Relaxed crystal structures

K6Si2O7 (P21/c), relaxed in r2SCAN:
{"group": "P2_1/c", "cell": {"a": 6.436, "b": 8.87, "c": 10.855, "beta": 124.88}, "sites": [["K", "4e", 0.1028, 0.2179, 0.2224], ["K", "4e", 0.2931, 0.5262, 0.0454], ["K", "4e", 0.4708, 0.149, 0.0857], ["Si", "4e", 0.174, 0.636, 0.6263], ["O", "2a", 0, 0, 0], ["O", "4e", 0.0054, 0.2147, 0.4346], ["O", "4e", 0.2391, 0.5818, 0.7878], ["O", "4e", 0.4279, 0.6589, 0.6287]]}

Hg6Si2O7 (C2/m), relaxed in r2SCAN:
{"group": "C2/m", "cell": {"a": 11.818, "b": 7.634, "c": 6.1, "beta": 111.57}, "sites": [["Hg", "4i", 0.3853, 0, 0.9528], ["Hg", "8j", 0.116, 0.26, 0.5831], ["Si", "4i", 0.1474, 0, 0.1031], ["O", "2a", 0, 0, 0], ["O", "4i", 0.1944, 0, 0.8805], ["O", "8j", 0.1937, 0.1766, 0.262]]}
